Relaxed structures: amorphous Al0.5Be0.5O1.07N0.12 on GaN

The learned potential PET-MAD made the insulator by melting and quenching. DFT then relaxed each cell, the stacks only partly.

A periodic stack with two interfaces, and hydrogen caps where the channel is cut (Al33Be33Ga120H18N129O78), relaxed in r2SCAN:
411
Lattice="9.5674 5.5237 0 -9.5674 5.5237 0 0 0 47.0837" pbc="T T T"
Ga 3.199 5.395 0.119
Ga -9.512 5.491 0.137
Ga 6.424 5.557 0.105
Ga 1.58 8.224 0.125
Ga -4.783 8.275 0.133
Ga -1.584 8.322 0.103
N -4.784 4.596 0.537
N -0.043 1.835 0.57
N -3.189 1.885 0.65
N -1.605 4.604 0.588
N 1.535 4.602 0.594
N -6.385 7.349 0.62
N 4.836 4.599 0.703
N -3.179 7.341 0.669
N -0.023 7.323 0.672
N 3.194 7.296 0.652
N -1.57 10.139 0.74
N 1.665 10.076 0.686
Ga -0.004 1.855 2.546
Ga 3.172 1.839 2.567
Ga -3.181 1.856 2.593
Ga -7.957 4.599 2.623
Ga -4.787 4.609 2.55
Ga -1.592 4.603 2.56
Ga 1.572 4.595 2.557
Ga 4.793 4.604 2.64
Ga 7.977 4.606 2.647
Ga -0.005 7.348 2.609
Ga -3.189 7.357 2.611
Ga 3.193 7.354 2.607
N 0 0 3.237
N -4.784 2.762 3.237
N -1.595 2.762 3.237
N 1.595 2.762 3.237
N 4.784 2.762 3.237
N -6.378 5.524 3.237
N -3.189 5.524 3.237
N 0 5.524 3.237
N 3.189 5.524 3.237
N 6.378 5.524 3.237
N -1.595 8.286 3.237
N 1.595 8.286 3.237
Ga 0 0 5.194
Ga -4.784 2.762 5.194
Ga -1.595 2.762 5.194
Ga 1.595 2.762 5.194
Ga 4.784 2.762 5.194
Ga -6.378 5.524 5.194
Ga -3.189 5.524 5.194
Ga 0 5.524 5.194
Ga 3.189 5.524 5.194
Ga 6.378 5.524 5.194
Ga -1.595 8.286 5.194
Ga 1.595 8.286 5.194
N -3.189 1.841 5.835
N 0 1.841 5.835
N 3.189 1.841 5.835
N -7.973 4.603 5.835
N -4.784 4.603 5.835
N -1.595 4.603 5.835
N 1.595 4.603 5.835
N 4.784 4.603 5.835
N 7.973 4.603 5.835
N -3.189 7.365 5.835
N 0 7.365 5.835
N 3.189 7.365 5.835
Ga -3.189 1.841 7.792
Ga 0 1.841 7.792
Ga 3.189 1.841 7.792
Ga -7.973 4.603 7.792
Ga -4.784 4.603 7.792
Ga -1.595 4.603 7.792
Ga 1.595 4.603 7.792
Ga 4.784 4.603 7.792
Ga 7.973 4.603 7.792
Ga -3.189 7.365 7.792
Ga 0 7.365 7.792
Ga 3.189 7.365 7.792
N 0 0 8.432
N -4.784 2.762 8.432
N -1.595 2.762 8.432
N 1.595 2.762 8.432
N 4.784 2.762 8.432
N -6.378 5.524 8.432
N -3.189 5.524 8.432
N 0 5.524 8.432
N 3.189 5.524 8.432
N 6.378 5.524 8.432
N -1.595 8.286 8.432
N 1.595 8.286 8.432
Ga 0 0 10.389
Ga -4.784 2.762 10.389
Ga -1.595 2.762 10.389
Ga 1.595 2.762 10.389
Ga 4.784 2.762 10.389
Ga -6.378 5.524 10.389
Ga -3.189 5.524 10.389
Ga 0 5.524 10.389
Ga 3.189 5.524 10.389
Ga 6.378 5.524 10.389
Ga -1.595 8.286 10.389
Ga 1.595 8.286 10.389
N -3.189 1.841 11.029
N 0 1.841 11.029
N 3.189 1.841 11.029
N -7.973 4.603 11.029
N -4.784 4.603 11.029
N -1.595 4.603 11.029
N 1.595 4.603 11.029
N 4.784 4.603 11.029
N 7.973 4.603 11.029
N -3.189 7.365 11.029
N 0 7.365 11.029
N 3.189 7.365 11.029
H -3.189 1.841 12.049
H 0 1.841 12.049
H 3.189 1.841 12.049
H -7.973 4.603 12.049
H -1.595 4.603 12.049
H 4.784 4.603 12.049
H -3.189 7.365 12.049
H 0 7.365 12.049
H 3.189 7.365 12.049
H -3.189 1.841 16.009
H 0 1.841 16.009
H 3.189 1.841 16.009
H -7.973 4.603 16.009
H -1.595 4.603 16.009
H 4.784 4.603 16.009
H -3.189 7.365 16.009
H 0 7.365 16.009
H 3.189 7.365 16.009
N -3.189 1.841 17.029
N 0 1.841 17.029
N 3.189 1.841 17.029
N -7.973 4.603 17.029
N -4.784 4.603 17.029
N -1.595 4.603 17.029
N 1.595 4.603 17.029
N 4.784 4.603 17.029
N 7.973 4.603 17.029
N -3.189 7.365 17.029
N 0 7.365 17.029
N 3.189 7.365 17.029
Ga 0 0 17.669
Ga -4.784 2.762 17.669
Ga -1.595 2.762 17.669
Ga 1.595 2.762 17.669
Ga 4.784 2.762 17.669
Ga -6.378 5.524 17.669
Ga -3.189 5.524 17.669
Ga 0 5.524 17.669
Ga 3.189 5.524 17.669
Ga 6.378 5.524 17.669
Ga -1.595 8.286 17.669
Ga 1.595 8.286 17.669
N 0 0 19.626
N -4.784 2.762 19.626
N -1.595 2.762 19.626
N 1.595 2.762 19.626
N 4.784 2.762 19.626
N -6.378 5.524 19.626
N -3.189 5.524 19.626
N 0 5.524 19.626
N 3.189 5.524 19.626
N 6.378 5.524 19.626
N -1.595 8.286 19.626
N 1.595 8.286 19.626
Ga -3.189 1.841 20.266
Ga 0 1.841 20.266
Ga 3.189 1.841 20.266
Ga -7.973 4.603 20.266
Ga -4.784 4.603 20.266
Ga -1.595 4.603 20.266
Ga 1.595 4.603 20.266
Ga 4.784 4.603 20.266
Ga 7.973 4.603 20.266
Ga -3.189 7.365 20.266
Ga 0 7.365 20.266
Ga 3.189 7.365 20.266
N -3.189 1.841 22.223
N 0 1.841 22.223
N 3.189 1.841 22.223
N -7.973 4.603 22.223
N -4.784 4.603 22.223
N -1.595 4.603 22.223
N 1.595 4.603 22.223
N 4.784 4.603 22.223
N 7.973 4.603 22.223
N -3.189 7.365 22.223
N 0 7.365 22.223
N 3.189 7.365 22.223
Ga 0 0 22.863
Ga -4.784 2.762 22.863
Ga -1.595 2.762 22.863
Ga 1.595 2.762 22.863
Ga 4.784 2.762 22.863
Ga -6.378 5.524 22.863
Ga -3.189 5.524 22.863
Ga 0 5.524 22.863
Ga 3.189 5.524 22.863
Ga 6.378 5.524 22.863
Ga -1.595 8.286 22.863
Ga 1.595 8.286 22.863
N 0 0 24.82
N -4.784 2.762 24.82
N -1.595 2.762 24.82
N 1.595 2.762 24.82
N 4.784 2.762 24.82
N -6.378 5.524 24.82
N -3.189 5.524 24.82
N 0 5.524 24.82
N 3.189 5.524 24.82
N 6.378 5.524 24.82
N -1.595 8.286 24.82
N 1.595 8.286 24.82
Ga -1.598 4.606 25.405
Ga 1.607 4.603 25.431
Ga -3.196 7.376 25.45
Ga 3.181 7.363 25.43
Ga 6.373 7.361 25.423
Ga -1.594 10.122 25.442
Ga 0.007 1.842 25.458
Ga 3.193 1.844 25.453
Ga -7.966 4.602 25.461
Ga -4.786 4.615 25.484
Ga 4.784 4.6 25.498
Ga -0.005 7.382 25.49
N -1.594 4.616 27.328
N -3.207 1.856 27.358
N 3.179 1.859 27.386
N -7.955 4.608 27.419
N 1.633 4.624 27.364
N -3.221 7.401 27.382
N 3.166 7.381 27.359
N -1.578 10.12 27.371
N 0.007 1.854 27.466
N -4.782 4.645 27.519
N 4.793 4.612 27.511
N -0.021 7.404 27.537
Ga -1.619 2.784 27.913
Ga 0.014 5.513 27.924
Ga 1.619 2.798 28.038
Ga 6.435 5.545 28.049
Ga -3.144 5.591 28.013
Ga 4.748 8.285 27.971
Ga -0.001 11.029 28.001
Ga -6.404 5.587 28.095
Ga 3.194 5.574 28.054
Ga -4.808 8.261 28.111
Ga -1.676 8.325 28.11
Ga 1.63 8.301 28.091
O 0.094 4.963 29.708
O -2.496 5.826 29.741
O -1.988 2.981 29.785
O 4.697 7.828 29.786
O 1.934 2.997 29.88
N 6.792 5.689 29.916
O -6.823 5.87 29.928
O 2.828 5.862 29.905
O -5.06 7.922 29.925
O -2.25 8.493 29.906
O 2.088 8.527 29.938
O 0.053 10.752 29.866
Be 3 1.917 30.43
Al -1.469 4.587 30.377
Be 3.272 7.39 30.434
Al 6.288 7.391 30.37
Be 6.519 4.17 30.493
Al 1.661 4.657 30.508
Al -7.957 4.645 30.551
Be 8.287 5.466 30.605
Be -2.249 7.111 30.755
Al -4.557 7.906 31.646
O -1.026 6.879 31.759
O 5.81 3.949 31.87
O -3.408 6.682 31.989
O 3.325 2.108 32.104
O -3.333 2.3 32.08
O -1.609 4.384 32.138
O 8.109 5.299 32.117
O 1.237 4.701 32.15
O 3.503 7.463 32.219
N 1.369 9.923 32.35
Be -2.172 5.94 32.598
Be -2.134 3.001 32.669
Be 6.674 4.914 32.728
Al 2.125 8.314 32.899
Be -0.309 10.192 32.939
Al 0.165 3.762 33.028
Al 5.019 7.223 33.19
Be 2.605 2.115 33.428
Al -0.601 7.384 33.354
O -1.023 2.528 33.538
O 5.92 5.794 33.829
O -1.089 9.007 33.813
O 1.279 2.7 33.928
O 1.07 7.273 33.851
Al -7.668 5.193 33.96
O -1.6 6.126 34.12
O -9.388 5.549 34.377
Be -0.019 1.745 34.469
O -4.67 2.822 34.566
O -6.764 6.552 34.602
O 2.497 9.18 34.554
Be 6.665 6.039 35.19
Be 1.546 7.848 35.314
Be 3.554 8.333 35.252
Al -0.757 9.755 35.386
O -2.514 1.943 35.643
Al -1.911 5.897 35.827
Al 1.99 1.95 36.007
Al -3.64 3.177 35.985
O 2.858 7.248 36.014
O 0.153 1.909 36.071
O 0.383 8.582 36.126
O -3.027 4.718 36.223
O 2.374 3.703 36.315
N 7.572 5.164 36.294
O -0.173 5.707 36.581
O -2.093 7.477 36.651
Al -1.349 1.338 36.842
Al 1.075 4.587 37.226
O 4.881 5.449 37.219
Al -0.407 7.432 37.175
Be 3.862 6.936 37.284
O -4.605 2.702 37.414
Be 6.383 4.831 37.41
Al 3.721 4.144 37.471
N -7.151 6.691 37.607
O -4.821 8.183 37.584
Be -5.593 6.922 37.943
Be -3.175 7.902 37.926
O -2.018 2.113 38.298
Be 1.165 1.806 38.377
O 0.636 3.313 38.448
Be -6.703 5.286 38.378
N 2.306 5.269 38.5
O -5.177 5.586 38.645
O -2.826 9.372 38.552
N 2.869 6.705 38.666
O 0.052 7.559 38.824
Al -3.552 2.809 38.877
O 1.844 9.781 38.95
O 0.086 0.859 38.963
O -2.78 6.704 38.982
Be -3.741 5.519 39.21
Be -0.94 1.954 39.411
Al 1.697 8.048 39.373
Be 0.677 10.62 39.64
Be 3.957 6.506 39.805
O -3.148 4.21 39.88
Al 1.065 4.429 39.87
Al -1.208 6.747 39.888
O 5.245 7.286 40.026
Al -2.958 9.222 40.299
N -0.481 5.195 40.423
O -1.259 2.248 40.9
O 5.044 3.164 40.902
O 2.07 3.564 40.933
O -1.674 8.142 40.858
O 6.895 5.32 41.021
O 0.185 10.336 41.042
O 1.846 8.017 41.118
Al -1.73 4.079 41.158
O 3.834 5.808 41.227
Al 3.59 3.985 41.528
Al 5.628 6.43 41.544
Al 8.537 5.993 41.644
Be 2.764 7.088 41.879
Be 0.962 9.25 42.125
Be -1.543 8.112 42.378
Be -4.429 7.919 42.467
O -2.289 4.697 42.768
O -4.848 6.384 42.75
Be -3.801 5.114 42.93
O 5.895 7.262 43.03
O -2.93 8.011 43.046
O -0.122 8.225 43.004
O 4.067 3.567 43.133
O -7.706 4.669 43.107
O -4.852 4.046 43.235
O 3.282 7.294 43.224
N 8.4 5.982 43.375
Al -6.062 5.265 43.468
Be 4.679 8.116 43.674
Al -2.324 1.571 44.211
Be -1.832 4.763 44.485
Be 4.057 3.91 44.611
Be -8.072 5.086 44.576
Al -0.113 7.431 44.618
Al -3.109 7.589 44.743
Al -1.32 10.241 44.67
Al 3.061 6.888 44.866
O -0.458 5.689 45.041
O -1.936 3.118 45.095
O -3.066 5.81 45.133
O -6.657 5.511 45.151
O 3.375 5.206 45.294
O 4.48 7.86 45.292
N -1.55 8.434 45.291
O 5.008 2.898 45.373
O 6.922 5.75 45.418
O 1.517 7.614 45.373
O 0.262 10.496 45.445
Ga 1.566 2.75 46.764
Ga -1.617 2.786 46.981
Ga -6.388 5.541 47.014
Ga -3.185 5.53 47.031
Ga -0.037 5.51 46.962
Ga 4.773 8.25 47.076

A periodic stack with two interfaces, and hydrogen caps where the channel is cut (Al33Be33Ga120H18N129O78), relaxed in r2SCAN:
411
Lattice="9.5674 5.5237 0 -9.5674 5.5237 0 0 0 44.9972" pbc="T T T"
Ga -4.738 2.837 0.019
Ga 1.586 2.818 0.009
Ga -3.178 5.549 0.048
Ga -6.398 5.563 0.045
Ga 4.752 2.767 0.087
Ga 0.084 5.533 0.098
Ga 1.662 8.316 0.139
N 0.008 1.859 0.642
N -1.549 4.609 0.624
N 4.812 4.611 0.647
N 1.721 4.661 0.621
N 6.408 7.333 0.568
N -3.172 7.393 0.626
N -1.534 10.076 0.626
N 3.153 1.878 0.68
N -7.954 4.623 0.692
N -4.778 4.674 0.679
N 0.052 7.368 0.684
N 3.259 7.442 0.727
Ga -0.002 1.841 2.589
Ga 3.18 1.846 2.614
Ga -7.974 4.61 2.619
Ga -4.788 4.612 2.611
Ga -1.59 4.598 2.594
Ga 1.622 4.609 2.587
Ga 4.787 4.61 2.592
Ga -3.182 7.372 2.59
Ga 0 7.372 2.619
Ga 3.199 7.372 2.635
Ga 6.383 7.355 2.557
Ga -1.587 10.118 2.569
N 0 0 3.237
N -4.784 2.762 3.237
N -1.595 2.762 3.237
N 1.595 2.762 3.237
N 4.784 2.762 3.237
N -6.378 5.524 3.237
N -3.189 5.524 3.237
N 0 5.524 3.237
N 3.189 5.524 3.237
N 6.378 5.524 3.237
N -1.595 8.286 3.237
N 1.595 8.286 3.237
Ga 0 0 5.194
Ga -4.784 2.762 5.194
Ga -1.595 2.762 5.194
Ga 1.595 2.762 5.194
Ga 4.784 2.762 5.194
Ga -6.378 5.524 5.194
Ga -3.189 5.524 5.194
Ga 0 5.524 5.194
Ga 3.189 5.524 5.194
Ga 6.378 5.524 5.194
Ga -1.595 8.286 5.194
Ga 1.595 8.286 5.194
N -3.189 1.841 5.835
N 0 1.841 5.835
N 3.189 1.841 5.835
N -7.973 4.603 5.835
N -4.784 4.603 5.835
N -1.595 4.603 5.835
N 1.595 4.603 5.835
N 4.784 4.603 5.835
N 7.973 4.603 5.835
N -3.189 7.365 5.835
N 0 7.365 5.835
N 3.189 7.365 5.835
Ga -3.189 1.841 7.792
Ga 0 1.841 7.792
Ga 3.189 1.841 7.792
Ga -7.973 4.603 7.792
Ga -4.784 4.603 7.792
Ga -1.595 4.603 7.792
Ga 1.595 4.603 7.792
Ga 4.784 4.603 7.792
Ga 7.973 4.603 7.792
Ga -3.189 7.365 7.792
Ga 0 7.365 7.792
Ga 3.189 7.365 7.792
N 0 0 8.432
N -4.784 2.762 8.432
N -1.595 2.762 8.432
N 1.595 2.762 8.432
N 4.784 2.762 8.432
N -6.378 5.524 8.432
N -3.189 5.524 8.432
N 0 5.524 8.432
N 3.189 5.524 8.432
N 6.378 5.524 8.432
N -1.595 8.286 8.432
N 1.595 8.286 8.432
Ga 0 0 10.389
Ga -4.784 2.762 10.389
Ga -1.595 2.762 10.389
Ga 1.595 2.762 10.389
Ga 4.784 2.762 10.389
Ga -6.378 5.524 10.389
Ga -3.189 5.524 10.389
Ga 0 5.524 10.389
Ga 3.189 5.524 10.389
Ga 6.378 5.524 10.389
Ga -1.595 8.286 10.389
Ga 1.595 8.286 10.389
N -3.189 1.841 11.029
N 0 1.841 11.029
N 3.189 1.841 11.029
N -7.973 4.603 11.029
N -4.784 4.603 11.029
N -1.595 4.603 11.029
N 1.595 4.603 11.029
N 4.784 4.603 11.029
N 7.973 4.603 11.029
N -3.189 7.365 11.029
N 0 7.365 11.029
N 3.189 7.365 11.029
H -3.189 1.841 12.049
H 0 1.841 12.049
H 3.189 1.841 12.049
H -7.973 4.603 12.049
H -1.595 4.603 12.049
H 4.784 4.603 12.049
H -3.189 7.365 12.049
H 0 7.365 12.049
H 3.189 7.365 12.049
H -3.189 1.841 16.009
H 0 1.841 16.009
H 3.189 1.841 16.009
H -7.973 4.603 16.009
H -1.595 4.603 16.009
H 4.784 4.603 16.009
H -3.189 7.365 16.009
H 0 7.365 16.009
H 3.189 7.365 16.009
N -3.189 1.841 17.029
N 0 1.841 17.029
N 3.189 1.841 17.029
N -7.973 4.603 17.029
N -4.784 4.603 17.029
N -1.595 4.603 17.029
N 1.595 4.603 17.029
N 4.784 4.603 17.029
N 7.973 4.603 17.029
N -3.189 7.365 17.029
N 0 7.365 17.029
N 3.189 7.365 17.029
Ga 0 0 17.669
Ga -4.784 2.762 17.669
Ga -1.595 2.762 17.669
Ga 1.595 2.762 17.669
Ga 4.784 2.762 17.669
Ga -6.378 5.524 17.669
Ga -3.189 5.524 17.669
Ga 0 5.524 17.669
Ga 3.189 5.524 17.669
Ga 6.378 5.524 17.669
Ga -1.595 8.286 17.669
Ga 1.595 8.286 17.669
N 0 0 19.626
N -4.784 2.762 19.626
N -1.595 2.762 19.626
N 1.595 2.762 19.626
N 4.784 2.762 19.626
N -6.378 5.524 19.626
N -3.189 5.524 19.626
N 0 5.524 19.626
N 3.189 5.524 19.626
N 6.378 5.524 19.626
N -1.595 8.286 19.626
N 1.595 8.286 19.626
Ga -3.189 1.841 20.266
Ga 0 1.841 20.266
Ga 3.189 1.841 20.266
Ga -7.973 4.603 20.266
Ga -4.784 4.603 20.266
Ga -1.595 4.603 20.266
Ga 1.595 4.603 20.266
Ga 4.784 4.603 20.266
Ga 7.973 4.603 20.266
Ga -3.189 7.365 20.266
Ga 0 7.365 20.266
Ga 3.189 7.365 20.266
N -3.189 1.841 22.223
N 0 1.841 22.223
N 3.189 1.841 22.223
N -7.973 4.603 22.223
N -4.784 4.603 22.223
N -1.595 4.603 22.223
N 1.595 4.603 22.223
N 4.784 4.603 22.223
N 7.973 4.603 22.223
N -3.189 7.365 22.223
N 0 7.365 22.223
N 3.189 7.365 22.223
Ga 0 0 22.863
Ga -4.784 2.762 22.863
Ga -1.595 2.762 22.863
Ga 1.595 2.762 22.863
Ga 4.784 2.762 22.863
Ga -6.378 5.524 22.863
Ga -3.189 5.524 22.863
Ga 0 5.524 22.863
Ga 3.189 5.524 22.863
Ga 6.378 5.524 22.863
Ga -1.595 8.286 22.863
Ga 1.595 8.286 22.863
N 0 0 24.82
N -4.784 2.762 24.82
N -1.595 2.762 24.82
N 1.595 2.762 24.82
N 4.784 2.762 24.82
N -6.378 5.524 24.82
N -3.189 5.524 24.82
N 0 5.524 24.82
N 3.189 5.524 24.82
N 6.378 5.524 24.82
N -1.595 8.286 24.82
N 1.595 8.286 24.82
Ga 0 1.84 25.445
Ga 3.185 1.844 25.432
Ga -4.795 4.599 25.438
Ga -1.59 4.595 25.439
Ga 1.605 4.599 25.516
Ga 4.776 4.603 25.478
Ga 7.965 4.606 25.453
Ga -3.201 7.379 25.485
Ga -0.007 7.363 25.458
Ga 3.184 7.353 25.462
Ga 6.383 7.351 25.487
Ga 1.584 10.131 25.469
N -0.031 1.831 27.349
N 3.139 1.82 27.324
N -4.827 4.58 27.382
N -1.609 4.582 27.38
N 4.717 4.582 27.386
N 7.931 4.582 27.355
N -0.037 7.338 27.397
N 3.163 7.342 27.408
N 1.547 10.124 27.434
N 1.59 4.59 27.541
N 6.365 7.329 27.466
N -3.249 7.368 27.49
Ga -3.213 5.5 27.926
Ga -1.589 2.722 28.031
Ga -0.034 5.506 28.019
Ga 9.495 5.525 28.025
Ga -6.438 5.552 27.987
Ga 4.758 8.249 27.973
Ga -1.63 8.303 28.033
Ga 1.576 8.28 28.014
Ga 1.57 2.69 28.079
Ga 4.658 2.755 28.087
Ga 6.322 5.442 28.134
Ga 3.21 5.53 28.167
O 1.431 2.102 29.806
O 3.978 2.882 29.807
O -3.225 5.034 29.763
O -6.127 5.68 29.813
O 9.039 5.707 29.801
O 1.439 8.01 29.807
O -4.967 2.899 29.87
O -1.236 2.908 29.871
N 6.255 4.886 29.887
O -0.426 5.651 29.926
O -1.211 8.489 29.855
O 3.61 5.673 30.019
Be -0.001 7.551 30.208
Be -1.638 10.091 30.233
Be -0.052 1.697 30.327
Al -4.848 4.61 30.314
Be 4.6 4.211 30.368
Be 2.858 1.81 30.497
Al -1.72 4.467 30.516
Al 4.098 7.103 30.967
Be 0.314 5.713 31.343
Be 1.575 8.441 31.366
Al 6.246 5.18 31.672
O -2.998 7.337 31.748
N 0.187 7.281 31.841
O 1.413 10.002 31.821
O -0.066 1.596 31.919
O 4.839 4.118 31.957
O -4.931 4.943 32.049
O 2.97 7.967 32.026
Al -1.545 8.195 32.004
N -1.658 10.047 32.017
O 0.534 4.395 32.096
O -6.845 6.966 32.136
O -2.228 4.68 32.222
O 5.398 6.687 32.202
Al -0.073 10.922 32.282
Al -6.673 5.249 32.417
Al -3.525 5.945 32.508
Be -0.024 2.942 32.599
Be 1.507 4.617 33.288
Al 4.158 3.691 33.457
Be 4.894 6.563 33.65
Be 2.869 8.025 33.564
O 2.409 3.511 33.716
Al 0.445 7.093 33.666
Al -1.71 4.524 33.938
O 1.891 5.962 33.914
O -1.181 8.128 33.892
Al 2.518 1.73 33.999
O -0.671 3.074 33.968
O -0.106 10.765 34.089
O -6.674 5.422 34.196
O 1.534 8.414 34.234
O -3.127 6.14 34.251
O -5.269 7.644 34.261
Be -1.14 9.623 34.338
O 4.58 5.156 34.362
O -0.608 5.818 34.413
O 4.004 7.524 34.482
Be -1.734 6.865 34.738
Be -0.006 0.848 35.091
Al 3.19 6.045 35.131
O -2.667 3.696 35.189
O 1.299 1.677 35.408
Be -1.367 2.762 35.355
Al -4.336 6.759 35.446
Be 1.215 8.884 35.618
Be -6.448 4.985 35.681
O -1.884 9.741 35.686
O -1.431 1.2 35.828
Be 7.126 5.576 36.041
O -1.83 7.019 36.314
N -4.977 5.307 36.428
O -7.699 4.458 36.521
O -4.23 8.316 36.485
O 0.59 7.89 36.613
O -0.557 3.247 36.692
Al -3.528 4.034 36.67
Be 0.903 2.387 36.792
O 5.822 5.525 36.809
Al -2.482 8.54 36.784
N 3.082 5.554 36.874
Be -0.378 6.745 36.867
Al 4.562 4.359 37.08
O -3.22 2.477 37.562
Al -1.41 1.922 37.712
Be 1.335 8.741 37.702
Be -0.964 4.369 37.788
O 0.089 5.565 37.776
O 0.379 1.2 37.897
O -2.476 4.85 37.876
Al 1.714 4.895 37.862
Be -8.197 5.405 37.912
Be -5.393 5.991 37.853
O 1.742 3.174 38
Be 5.994 6.516 38.036
Be 3.195 6.69 38.308
O -6.779 5.855 38.549
O -2.306 8.769 38.513
O 7.51 6.042 38.581
O 2.45 8.064 38.597
O 0.501 9.722 38.657
O 4.585 3.902 38.819
O -4.241 6.598 38.811
O 4.668 6.604 39.008
O -0.804 3.293 39.126
Al -1.204 10.104 39.134
Al 0.76 2.34 39.278
Al -3.311 5.18 39.374
O 2.44 5.537 39.409
Al -3.814 8.205 39.369
Be 4.091 5.103 39.73
O -4.829 4.258 39.785
Al 4.742 8.028 40.097
Al -6.237 5.498 40.185
Al 1.877 8.497 40.244
Be -0.906 4.287 40.359
Be 1.259 5.808 40.389
O 0.582 1.704 40.841
O -1.302 9.956 40.792
N -2.267 5.042 40.887
O 0.768 7.227 40.858
O -7.525 4.573 41.017
O 0.528 4.566 40.952
O -5.802 6.884 41.056
O 3.335 7.813 41.115
O -3.333 7.953 41.095
O 4.679 4.906 41.16
O -3.55 2.128 41.272
Al -2.433 6.626 42.003
Al 5.433 3.638 42.144
Al 5.359 6.214 42.2
Al -3.093 3.711 42.298
Al -0.067 1.797 42.424
Be -7.946 5.212 42.415
Be 0.732 4.376 42.478
Be -5.918 6.973 42.517
Al -1.349 9.937 42.455
Al 0.419 7.342 42.6
Be 3.411 7.869 42.699
O -1.602 2.777 43.031
N -1.286 8.002 42.987
N 6.487 4.97 43.052
N -9.507 5.541 43.068
O 4.489 2.621 43.235
O 1.067 3.028 43.195
O -4.724 3.227 43.196
O -3.1 5.448 43.204
O 0.433 5.68 43.253
O -6.753 5.872 43.251
O 3.917 6.376 43.293
O 1.839 8.208 43.265
Ga 6.436 5.424 44.927
Ga -1.538 8.22 44.927
Ga -1.571 2.764 44.967
Ga -9.523 5.524 44.975
Ga 3.333 5.665 44.968
